Relaxed structures: Hf4C3Ge

One point defect at a time was put into Hf4C3Ge: C vacancy (site 1 of 2); Hf vacancy (3-fold site); Hf vacancy (6-fold site). The perfect cell has 48 atoms. Its lattice was held, and the atoms relaxed.

Hf4C3Ge (P63/mmc), relaxed in r2SCAN (VASP):
{"group": "P6_3/mmc", "cell": {"a": 3.301, "c": 23.921}, "sites": [["C", "2a", 0, 0, 0], ["C", "4f", "1/3", "2/3", 0.1134], ["Ge", "2d", "1/3", "2/3", 0.75], ["Hf", "4e", 0, 0, 0.1621], ["Hf", "4f", "1/3", "2/3", 0.554]]}

Hf4C3Ge (P63/mmc), relaxed in PBEsol (VASP):
{"group": "P6_3/mmc", "cell": {"a": 3.278, "c": 23.854}, "sites": [["C", "2a", 0, 0, 0], ["C", "4f", "1/3", "2/3", 0.1129], ["Ge", "2d", "1/3", "2/3", 0.75], ["Hf", "4e", 0, 0, 0.1617], ["Hf", "4f", "1/3", "2/3", 0.5539]]}

A neutral C vacancy (site 1 of 2) in Hf4C3Ge (P63/mmc), 48-atom cell, relaxed in r2SCAN (VASP):
{"group": "P-31m", "cell": {"a": 5.718, "c": 23.921}, "sites": [["C", "1b", 0, 0, 0.5], ["C", "2c", "1/3", "2/3", 0], ["C", "2d", "1/3", "2/3", 0.5], ["C", "6k", 0, 0.3337, 0.6133], ["C", "6k", 0, 0.3351, 0.8876], ["Ge", "6k", 0, 0.33, 0.2503], ["Hf", "2e", 0, 0, 0.1611], ["Hf", "2e", 0, 0, 0.3384], ["Hf", "4h", "1/3", "2/3", 0.1637], ["Hf", "4h", "1/3", "2/3", 0.3379], ["Hf", "6k", 0, 0.3333, 0.4461], ["Hf", "6k", 0, 0.3483, 0.0564]]}

A neutral C vacancy (site 1 of 2) in Hf4C3Ge (P63/mmc), 48-atom cell, relaxed in PBEsol (VASP):
{"group": "P-31m", "cell": {"a": 5.677, "c": 23.854}, "sites": [["C", "1b", 0, 0, 0.5], ["C", "2c", "1/3", "2/3", 0], ["C", "2d", "1/3", "2/3", 0.5], ["C", "6k", 0, 0.3336, 0.6128], ["C", "6k", 0, 0.3349, 0.8881], ["Ge", "6k", 0, 0.3303, 0.2504], ["Hf", "2e", 0, 0, 0.1609], ["Hf", "2e", 0, 0, 0.3388], ["Hf", "4h", "1/3", "2/3", 0.1631], ["Hf", "4h", "1/3", "2/3", 0.3383], ["Hf", "6k", 0, 0.3333, 0.4462], ["Hf", "6k", 0, 0.3468, 0.0562]]}

A neutral Hf vacancy (3-fold site) in Hf4C3Ge (P63/mmc), 48-atom cell, relaxed in r2SCAN (VASP):
{"group": "P31m", "cell": {"a": 5.718, "c": 23.921}, "sites": [["C", "1a", 0, 0, 0.0007], ["C", "1a", 0, 0, 0.501], ["C", "2b", "1/3", "2/3", 0.5011], ["C", "2b", "1/3", "2/3", 0.9983], ["C", "3c", 0, 0.333, 0.8859], ["C", "3c", 0, 0.3334, 0.6143], ["C", "3c", 0, 0.6408, 0.1106], ["C", "3c", 0, 0.6641, 0.3878], ["Ge", "3c", 0, 0.3048, 0.2485], ["Ge", "3c", 0, 0.6663, 0.7502], ["Hf", "1a", 0, 0, 0.3395], ["Hf", "1a", 0, 0, 0.663], ["Hf", "1a", 0, 0, 0.8374], ["Hf", "2b", "1/3", "2/3", 0.16], ["Hf", "2b", "1/3", "2/3", 0.3384], ["Hf", "2b", "1/3", "2/3", 0.663], ["Hf", "2b", "1/3", "2/3", 0.8368], ["Hf", "3c", 0, 0.3269, 0.0555], ["Hf", "3c", 0, 0.3337, 0.447], ["Hf", "3c", 0, 0.6639, 0.9458], ["Hf", "3c", 0, 0.6667, 0.5548]]}

A neutral Hf vacancy (3-fold site) in Hf4C3Ge (P63/mmc), 48-atom cell, relaxed in PBEsol (VASP):
{"group": "P31m", "cell": {"a": 5.677, "c": 23.854}, "sites": [["C", "1a", 0, 0, 0.0009], ["C", "1a", 0, 0, 0.5008], ["C", "2b", "1/3", "2/3", 0.5008], ["C", "2b", "1/3", "2/3", 0.9989], ["C", "3c", 0, 0.3329, 0.8867], ["C", "3c", 0, 0.3334, 0.6136], ["C", "3c", 0, 0.6433, 0.1108], ["C", "3c", 0, 0.6644, 0.388], ["Ge", "3c", 0, 0.3084, 0.2485], ["Ge", "3c", 0, 0.6665, 0.7502], ["Hf", "1a", 0, 0, 0.3396], ["Hf", "1a", 0, 0, 0.6623], ["Hf", "1a", 0, 0, 0.8379], ["Hf", "2b", "1/3", "2/3", 0.16], ["Hf", "2b", "1/3", "2/3", 0.3387], ["Hf", "2b", "1/3", "2/3", 0.6623], ["Hf", "2b", "1/3", "2/3", 0.8374], ["Hf", "3c", 0, 0.3277, 0.0551], ["Hf", "3c", 0, 0.3335, 0.4468], ["Hf", "3c", 0, 0.6644, 0.9458], ["Hf", "3c", 0, 0.6667, 0.5545]]}

A neutral Hf vacancy (6-fold site) in Hf4C3Ge (P63/mmc), 48-atom cell, relaxed in r2SCAN (VASP):
{"group": "P31m", "cell": {"a": 5.718, "c": 23.921}, "sites": [["C", "1a", 0, 0, 0.6142], ["C", "1a", 0, 0, 0.8864], ["C", "2b", "1/3", "2/3", 0.6143], ["C", "2b", "1/3", "2/3", 0.8841], ["C", "3c", 0, 0.3331, 0.3879], ["C", "3c", 0, 0.3539, 0.1162], ["C", "3c", 0, 0.6446, 0.9968], ["C", "3c", 0, 0.6664, 0.5011], ["Ge", "1a", 0, 0, 0.2516], ["Ge", "2b", "1/3", "2/3", 0.25], ["Ge", "3c", 0, 0.329, 0.7498], ["Hf", "1a", 0, 0, 0.4468], ["Hf", "2b", "1/3", "2/3", 0.0519], ["Hf", "2b", "1/3", "2/3", 0.447], ["Hf", "3c", 0, 0.3246, 0.947], ["Hf", "3c", 0, 0.3332, 0.5548], ["Hf", "3c", 0, 0.6648, 0.8372], ["Hf", "3c", 0, 0.6662, 0.663], ["Hf", "3c", 0, 0.6665, 0.339], ["Hf", "3c", 0, 0.679, 0.158]]}

A neutral Hf vacancy (6-fold site) in Hf4C3Ge (P63/mmc), 48-atom cell, relaxed in PBEsol (VASP):
{"group": "P31m", "cell": {"a": 5.677, "c": 23.854}, "sites": [["C", "1a", 0, 0, 0.6135], ["C", "1a", 0, 0, 0.8874], ["C", "2b", "1/3", "2/3", 0.6135], ["C", "2b", "1/3", "2/3", 0.8853], ["C", "3c", 0, 0.333, 0.3881], ["C", "3c", 0, 0.3528, 0.1156], ["C", "3c", 0, 0.6472, 0.9976], ["C", "3c", 0, 0.6664, 0.5008], ["Ge", "1a", 0, 0, 0.2514], ["Ge", "2b", "1/3", "2/3", 0.2496], ["Ge", "3c", 0, 0.3291, 0.7499], ["Hf", "1a", 0, 0, 0.4468], ["Hf", "2b", "1/3", "2/3", 0.0521], ["Hf", "2b", "1/3", "2/3", 0.4469], ["Hf", "3c", 0, 0.3254, 0.9468], ["Hf", "3c", 0, 0.3333, 0.5545], ["Hf", "3c", 0, 0.665, 0.8378], ["Hf", "3c", 0, 0.6662, 0.6623], ["Hf", "3c", 0, 0.6664, 0.3393], ["Hf", "3c", 0, 0.6792, 0.1579]]}
